Relaxed structures: bilayer NbSe2Cl2

The layers stand free in vacuum.

One layer alone (4 Cl, 2 Nb and 4 Se atoms), relaxed in r2SCAN+rVV10:
10
Lattice="6.3394 0.003 0 -3.1734 5.7147 0 0 0 25.92" pbc="T T F"
Se 0.531 3.827 14.069
Cl 1.708 0.519 14.823
Cl 4.877 1.422 14.823
Se 2.448 3.828 15.303
Nb 0.505 2.352 16.248
Nb 0.503 5.302 16.248
Se -1.441 3.826 17.192
Cl 5.643 0.52 17.672
Cl 2.472 1.421 17.672
Se 0.475 3.827 18.427
